Relaxed structures: Fd-3m HfW2(100) on P213 PtAl(100)

4 cells of HfW2(100) on 5 of PtAl(100), with [011] along [012]; the film is strained by +1.9% and +1.9% in the plane and −1.5% along its normal. The learned potential PET-MAD placed the film on the substrate, for up to three pairs of terminations. DFT then relaxed up to 6 Å on each side of the interface, with the rest of the substrate held and the rest of the film rigid, and the same atoms of each slab alone.

The interface (50 Al, 28 Hf, 50 Pt and 56 W atoms), relaxed in r2SCAN+rVV10:
184
Lattice="4.8691 9.7383 0 -9.7383 4.8691 0 0 0 38.4" pbc="T T F"
Al -0.487 1.974 7.285
Pt -2.886 2.855 7.334
Al -5.356 6.844 7.285
Al -0.487 6.844 7.285
Pt -7.755 7.724 7.334
Pt -2.886 7.724 7.334
Pt 1.983 7.724 7.334
Al -5.356 11.713 7.285
Al -0.487 11.713 7.285
Pt -2.886 12.593 7.334
Al -7.723 5.322 8.02
Al -2.854 5.322 8.02
Al 2.015 5.322 8.02
Al -2.854 10.191 8.02
Al 2.015 10.191 8.02
Pt -5.285 4.41 8.11
Pt -0.416 4.41 8.11
Pt -5.285 9.28 8.11
Pt -0.416 9.28 8.11
Pt 4.454 9.28 8.11
Al -1.951 2.904 9.646
Al -6.82 7.774 9.646
Al -1.951 7.774 9.646
Al 2.918 7.774 9.646
Al -1.951 12.643 9.646
Pt 0.466 1.947 9.706
Pt -4.404 6.816 9.706
Pt 0.466 6.816 9.706
Pt -4.404 11.685 9.706
Pt 0.466 11.685 9.706
Al -4.412 4.391 10.544
Al 0.457 4.391 10.544
Al -4.412 9.261 10.544
Al 0.457 9.26 10.544
Al -4.412 14.13 10.544
Pt -6.851 5.33 10.557
Pt -1.982 5.33 10.557
Pt -6.851 10.199 10.557
Pt -1.982 10.2 10.557
Pt 2.888 10.2 10.557
Al -0.458 1.976 12.072
Pt -2.897 2.897 12.068
Al -5.327 6.846 12.072
Al -0.458 6.845 12.072
Pt -7.766 7.766 12.068
Pt -2.897 7.766 12.068
Pt 1.972 7.766 12.068
Al -5.327 11.715 12.072
Al -0.458 11.715 12.072
Pt -2.897 12.635 12.068
Pt -5.343 4.402 12.964
Pt -0.465 4.418 12.961
Al -7.804 5.32 12.951
Al -2.905 5.328 12.966
Al 1.958 5.354 12.975
Pt -5.342 9.265 12.962
Pt -0.435 9.26 13.002
Pt 4.38 9.254 12.979
Al -2.911 10.183 12.979
Al 2.012 10.175 13.009
Pt 0.53 11.687 14.433
Al -1.971 12.571 14.417
Pt 0.439 1.912 14.493
Al -1.928 2.886 14.499
Pt -4.437 6.862 14.454
Al -6.896 7.746 14.485
Al -1.966 7.741 14.488
Pt -4.479 11.67 14.515
Pt 0.487 6.874 14.578
Al 2.881 7.816 14.64
Pt -6.889 5.279 15.346
Al 0.419 4.39 15.356
Al -4.418 4.466 15.366
Pt -1.984 5.4 15.367
Al -4.441 9.248 15.427
Pt -1.94 10.082 15.376
Pt -6.815 10.175 15.363
Al 0.554 9.316 15.519
Al -4.444 14.08 15.463
Pt 3.017 10.255 15.577
Al -0.459 11.748 16.705
Pt -2.849 12.381 16.748
Pt -2.924 3.042 16.813
Al -5.504 6.838 16.823
Pt -7.957 7.77 16.944
Pt -3.075 7.646 16.978
Al -0.595 7.081 17.146
Pt 1.996 8.027 17.204
Al -5.371 11.669 17.188
Al -0.602 1.919 17.457
Al 1.802 5.639 17.488
Pt -0.554 4.59 17.708
Al -7.736 5.362 17.717
Pt -5.397 4.431 17.835
Al -2.963 9.955 17.76
Al -2.869 5.24 17.997
Pt -5.664 9.158 18.06
Pt -0.268 9.493 18.141
Al 1.18 11.396 18.601
Pt -4.257 13.335 18.754
Hf 3.057 9.326 19.31
Hf -1.775 11.85 19.409
Hf 1.141 4.006 19.488
Hf -4.319 7.048 19.468
W 3.098 6.3 19.927
W 0.667 7.398 19.887
W -1.731 2.619 20.013
W -4.127 3.846 20.131
W -9.063 6.123 20.078
W -1.793 8.617 20.071
W -4.228 10.107 20.144
W -6.688 5.076 20.224
Hf -1.701 5.628 20.975
Hf 0.636 10.481 21.128
Hf -6.521 8.071 21.272
Hf -4.226 12.97 21.299
W 1.305 5.647 21.921
W 2.45 8.079 21.926
W -1.175 0.786 21.972
W -5.992 3.225 22.007
W 0.072 3.175 21.98
W -4.779 5.648 22.003
W -3.549 8.115 21.983
W -2.372 10.526 21.975
Hf -0.546 8.049 22.85
Hf -2.957 3.219 22.873
Hf -5.418 10.529 22.93
Hf -7.851 5.648 22.95
W -0.534 5.048 23.81
W -2.949 6.249 23.832
W 1.872 9.896 23.83
W -0.54 11.117 23.847
W 1.889 3.833 23.855
W -5.374 7.475 23.88
W 4.291 8.693 23.864
W -2.958 12.334 23.884
Hf -0.538 1.994 24.765
Hf -5.407 4.428 24.765
Hf 1.897 6.863 24.765
Hf -2.972 9.298 24.765
W -3.581 1.994 25.696
W -8.45 4.428 25.696
W -2.364 4.428 25.696
W -7.233 6.863 25.696
W -1.146 6.863 25.696
W -6.016 9.298 25.696
W 0.071 9.298 25.696
W -4.798 11.732 25.696
Hf 0.679 4.428 26.646
Hf -4.19 6.862 26.646
Hf 3.113 9.297 26.646
Hf -1.756 11.732 26.646
W 0.68 1.383 27.573
W -1.756 2.6 27.57
W -4.189 3.817 27.573
W -6.625 5.035 27.57
W 3.114 6.252 27.573
W 0.678 7.47 27.57
W -1.755 8.687 27.573
W -4.191 9.904 27.57
Hf -1.758 5.643 28.504
Hf -6.627 8.078 28.504
Hf 0.676 10.512 28.504
Hf -4.193 12.947 28.504
W -1.151 0.778 29.442
W -6.02 3.213 29.442
W 0.063 3.202 29.441
W -4.806 5.637 29.441
W 1.284 5.647 29.442
W -3.585 8.082 29.442
W 2.498 8.072 29.441
W -2.372 10.506 29.441
Hf -2.978 3.209 30.288
Hf -7.848 5.644 30.288
Hf -0.544 8.078 30.288
Hf -5.413 10.513 30.288
W -0.638 5.085 31.113
W -2.885 6.21 31.117
W -5.508 7.52 31.113
W -7.754 8.645 31.117
W 1.796 9.954 31.113
W -0.45 11.079 31.117
W -3.073 12.389 31.113
W -5.319 13.514 31.117

The strained slab of Fd-3m HfW2(100) alone (28 Hf and 56 W atoms), relaxed in r2SCAN+rVV10:
84
Lattice="4.8691 9.7383 0 -9.7383 4.8691 0 0 0 25.6" pbc="T T F"
Hf 0.68 4.34 6.968
Hf -4.185 6.784 6.968
Hf 3.119 9.219 6.968
Hf -1.754 11.644 6.968
W -1.799 2.539 7.72
W -4.141 3.709 7.722
W -6.671 4.975 7.723
W -9.014 6.146 7.72
W 0.631 7.41 7.724
W -1.709 8.58 7.721
W -4.233 9.842 7.72
W -6.574 11.012 7.724
Hf -1.754 5.559 8.636
Hf -6.623 7.994 8.636
Hf 0.681 10.429 8.636
Hf -4.188 12.864 8.636
W -1.142 0.696 9.481
W -6.011 3.132 9.481
W 0.07 3.121 9.481
W -4.8 5.554 9.481
W 1.293 5.566 9.48
W -3.577 8 9.481
W 2.504 7.989 9.48
W -2.364 10.425 9.48
Hf -2.97 3.125 10.421
Hf -7.84 5.561 10.421
Hf -0.537 7.995 10.421
Hf -5.405 10.429 10.421
W -0.527 4.948 11.362
W -2.979 6.171 11.363
W -5.398 7.381 11.362
W -7.847 8.608 11.363
W 1.906 9.816 11.362
W -0.544 11.042 11.363
W -2.962 12.252 11.362
W -5.413 13.476 11.363
Hf -0.536 1.908 12.279
Hf -5.405 4.342 12.279
Hf 1.898 6.777 12.279
Hf -2.971 9.212 12.279
W -3.579 1.908 13.209
W -8.449 4.342 13.209
W -2.362 4.342 13.209
W -7.231 6.777 13.209
W -1.145 6.777 13.209
W -6.014 9.212 13.209
W 0.072 9.212 13.209
W -4.797 11.646 13.209
Hf 0.68 4.342 14.16
Hf -4.189 6.776 14.16
Hf 3.115 9.211 14.16
Hf -1.754 11.646 14.16
W -1.755 2.514 15.084
W -4.188 3.731 15.086
W -6.624 4.949 15.084
W -9.057 6.166 15.086
W 0.68 7.383 15.084
W -1.753 8.601 15.086
W -4.189 9.818 15.084
W -6.622 11.035 15.086
Hf -1.757 5.557 16.017
Hf -6.626 7.991 16.017
Hf 0.678 10.426 16.017
Hf -4.191 12.861 16.017
W -1.149 0.692 16.956
W -6.018 3.127 16.956
W 0.065 3.116 16.955
W -4.805 5.551 16.955
W 1.285 5.561 16.956
W -3.584 7.996 16.956
W 2.499 7.985 16.955
W -2.37 10.42 16.955
Hf -2.977 3.123 17.801
Hf -7.846 5.558 17.801
Hf -0.542 7.992 17.801
Hf -5.411 10.427 17.801
W -0.637 4.999 18.627
W -2.883 6.124 18.63
W -5.506 7.434 18.627
W -7.752 8.559 18.63
W 1.798 9.868 18.627
W -0.448 10.993 18.63
W -3.071 12.303 18.627
W -5.318 13.428 18.63

The interface (50 Al, 28 Hf, 50 Pt and 56 W atoms), relaxed in r2SCAN+rVV10:
184
Lattice="4.8691 9.7383 0 -9.7383 4.8691 0 0 0 38.4" pbc="T T F"
Al -0.487 1.974 7.18
Pt -2.886 2.855 7.23
Al -5.356 6.844 7.18
Al -0.487 6.844 7.18
Pt -7.755 7.724 7.23
Pt -2.886 7.724 7.23
Pt 1.983 7.724 7.23
Al -5.356 11.713 7.18
Al -0.487 11.713 7.18
Pt -2.886 12.593 7.23
Al -7.723 5.322 7.915
Al -2.854 5.322 7.915
Al 2.015 5.322 7.915
Al -2.854 10.191 7.915
Al 2.015 10.191 7.915
Pt -5.285 4.41 8.005
Pt -0.416 4.41 8.005
Pt -5.285 9.28 8.005
Pt -0.416 9.28 8.005
Pt 4.454 9.28 8.005
Al -1.951 2.904 9.541
Al -6.82 7.774 9.541
Al -1.951 7.774 9.541
Al 2.918 7.774 9.541
Al -1.951 12.643 9.541
Pt 0.466 1.947 9.602
Pt -4.404 6.816 9.602
Pt 0.466 6.816 9.602
Pt -4.404 11.685 9.602
Pt 0.466 11.685 9.602
Al -4.412 4.391 10.44
Al 0.457 4.391 10.44
Al -4.412 9.261 10.44
Al 0.457 9.26 10.44
Al -4.412 14.13 10.44
Pt -6.851 5.33 10.453
Pt -1.982 5.33 10.453
Pt -6.851 10.199 10.453
Pt -1.982 10.2 10.453
Pt 2.888 10.2 10.453
Al -0.458 1.976 11.968
Pt -2.897 2.897 11.963
Al -5.327 6.846 11.968
Al -0.458 6.845 11.968
Pt -7.766 7.766 11.963
Pt -2.897 7.766 11.963
Pt 1.972 7.766 11.963
Al -5.327 11.715 11.968
Al -0.458 11.715 11.968
Pt -2.897 12.635 11.963
Al -7.788 5.339 12.803
Al 1.959 5.336 12.837
Pt -5.332 9.251 12.822
Pt 4.363 9.274 12.833
Pt -5.312 4.388 12.9
Pt -0.48 4.405 12.858
Al -2.899 5.33 12.882
Pt -0.46 9.268 12.9
Al -2.89 10.18 12.873
Al 1.963 10.2 12.892
Pt -4.442 11.643 14.347
Pt 0.444 2.02 14.395
Al -1.996 2.908 14.432
Pt -4.408 6.817 14.43
Pt 0.522 6.862 14.387
Al -1.953 7.726 14.432
Al -6.87 7.781 14.411
Pt 0.479 11.684 14.45
Al -1.947 12.583 14.406
Al 2.893 7.81 14.526
Pt -6.86 5.39 15.128
Al -4.268 14.111 15.071
Pt -6.751 10.188 15.236
Al -4.368 4.375 15.344
Al 0.532 4.437 15.261
Pt -1.9 5.322 15.31
Al -4.416 9.193 15.25
Pt -1.986 10.113 15.312
Pt 2.924 10.225 15.317
Al 0.55 9.252 15.358
Pt -3.069 12.373 16.74
Al -0.44 2.144 16.836
Al -0.183 6.853 16.907
Al -0.445 11.685 16.896
Pt -2.892 2.779 17
Al -5.313 6.778 16.955
Pt -2.965 7.638 16.952
Al -7.245 8.891 17.214
Al -5.564 11.491 17.169
Pt 2.042 8.112 17.304
Pt 4.613 9.353 17.352
Pt -5.851 4.42 17.48
Pt -7.818 6.368 17.588
Al -3.184 10.09 17.615
Pt -0.14 4.55 17.729
Al -2.535 5.116 17.691
Pt -0.484 9.199 17.706
Al 1.704 10.691 18.729
Pt -5.303 8.648 18.847
Al -3.121 13.372 18.969
W 2.391 5.951 19.318
W -4.698 3.522 19.448
W -0.003 1.094 19.5
W 1.284 3.377 19.502
W -3.951 6.122 19.471
W 3.589 8.297 19.47
W -2.436 8.44 19.489
W -1.325 10.922 19.475
Hf -1.83 3.49 20.255
Hf -6.726 5.973 20.34
Hf 0.557 8.362 20.261
Hf -4.306 10.888 20.349
W 0.568 5.358 21.164
W -1.89 6.566 21.206
W 2.974 10.21 21.234
W -4.284 7.837 21.324
W -6.715 9.038 21.272
W 0.581 11.444 21.26
W -1.835 12.694 21.297
W -4.316 13.885 21.322
Hf 0.563 2.315 22.201
Hf -4.275 4.741 22.191
Hf 2.977 7.178 22.168
Hf -1.851 9.627 22.191
W -2.46 2.315 23.109
W -1.252 4.749 23.074
W -7.329 4.767 23.125
W -6.127 7.206 23.13
W -0.046 7.176 23.08
W -4.907 9.64 23.129
W 1.173 9.607 23.103
W -3.689 12.065 23.134
Hf 1.77 4.766 24.039
Hf -3.063 7.183 24.052
Hf 4.205 9.626 24.055
Hf -0.632 12.06 24.058
W -0.645 2.931 24.969
W -3.08 4.148 24.969
W -5.514 5.365 24.969
W -7.949 6.583 24.969
W 1.79 7.8 24.969
W -0.645 9.017 24.969
W -3.08 10.234 24.969
W -5.514 11.452 24.969
Hf -0.645 5.974 25.899
Hf -5.514 8.409 25.899
Hf 1.79 10.843 25.899
Hf -3.08 13.278 25.899
W -0.034 1.107 26.832
W -4.904 3.542 26.832
W 1.18 3.535 26.833
W -3.689 5.97 26.833
W 2.4 5.976 26.832
W -2.469 8.411 26.832
W 3.615 8.404 26.833
W -1.255 10.839 26.833
Hf -1.861 3.538 27.776
Hf -6.73 5.973 27.776
Hf 0.574 8.407 27.776
Hf -4.295 10.842 27.776
W 0.575 5.366 28.687
W -1.859 6.583 28.689
W -4.294 7.8 28.687
W -6.728 9.018 28.689
W 3.009 10.235 28.687
W 0.575 11.452 28.689
W -1.86 12.669 28.687
W -4.294 13.887 28.689
Hf 0.577 2.322 29.606
Hf -4.293 4.756 29.606
Hf 3.011 7.191 29.606
Hf -1.858 9.625 29.606
W -2.455 2.344 30.494
W -1.26 4.739 30.492
W -7.325 4.778 30.494
W -6.129 7.174 30.492
W -0.021 7.213 30.494
W -4.89 9.647 30.494
W 1.175 9.609 30.492
W -3.695 12.043 30.492
Hf 1.793 4.759 31.215
Hf -3.076 7.193 31.215
Hf 4.227 9.628 31.215
Hf -0.642 12.062 31.215

The strained slab of Fd-3m HfW2(100) alone (28 Hf and 56 W atoms), relaxed in r2SCAN+rVV10:
84
Lattice="4.8691 9.7383 0 -9.7383 4.8691 0 0 0 25.6" pbc="T T F"
W 0.021 1.153 6.976
W 1.148 3.415 6.975
W -4.848 3.588 6.977
W -3.721 5.85 6.975
W 2.456 6.022 6.976
W 3.582 8.284 6.975
W -2.414 8.457 6.977
W -1.286 10.719 6.975
Hf -1.85 3.502 7.788
Hf -6.719 5.936 7.788
Hf 0.584 8.371 7.788
Hf -4.285 10.805 7.788
W 0.58 5.329 8.648
W -1.847 6.543 8.647
W -4.289 7.763 8.648
W -6.717 8.977 8.647
W 3.014 10.198 8.648
W 0.587 11.412 8.647
W -1.855 12.633 8.648
W -4.282 13.847 8.647
Hf 0.584 2.284 9.621
Hf -4.286 4.718 9.621
Hf 3.018 7.153 9.621
Hf -1.851 9.587 9.621
W -2.458 2.286 10.529
W -7.327 4.721 10.529
W -1.244 4.715 10.529
W -6.113 7.15 10.529
W -0.024 7.155 10.529
W -4.893 9.59 10.529
W 1.191 9.585 10.529
W -3.678 12.019 10.529
Hf 1.801 4.718 11.469
Hf -3.068 7.152 11.469
Hf 4.235 9.587 11.469
Hf -0.634 12.022 11.469
W -0.634 2.892 12.386
W -3.069 4.109 12.386
W -5.503 5.327 12.386
W -7.938 6.544 12.386
W 1.8 7.761 12.386
W -0.634 8.978 12.386
W -3.069 10.196 12.386
W -5.503 11.413 12.386
Hf -0.634 5.935 13.317
Hf -5.503 8.37 13.317
Hf 1.8 10.804 13.317
Hf -3.069 13.239 13.317
W -0.024 1.068 14.25
W -4.893 3.503 14.25
W 2.411 5.937 14.25
W -2.458 8.372 14.25
W 1.191 3.496 14.25
W -3.678 5.931 14.25
W 3.626 8.365 14.25
W -1.244 10.8 14.25
Hf -1.85 3.499 15.193
Hf -6.719 5.934 15.193
Hf 0.585 8.368 15.193
Hf -4.285 10.803 15.193
W 0.586 5.327 16.104
W -1.848 6.544 16.106
W -4.283 7.762 16.104
W -6.718 8.979 16.106
W 3.02 10.196 16.104
W 0.586 11.413 16.106
W -1.849 12.631 16.104
W -4.283 13.848 16.106
Hf 0.588 2.283 17.024
Hf -4.282 4.717 17.024
Hf 3.022 7.152 17.024
Hf -1.847 9.587 17.024
W -2.445 2.305 17.911
W -7.314 4.739 17.911
W -1.249 4.701 17.91
W -6.118 7.135 17.91
W -0.01 7.174 17.911
W -4.879 9.608 17.911
W 1.185 9.57 17.91
W -3.684 12.004 17.91
Hf 1.804 4.72 18.633
Hf -3.065 7.155 18.633
Hf 4.238 9.589 18.633
Hf -0.631 12.024 18.633
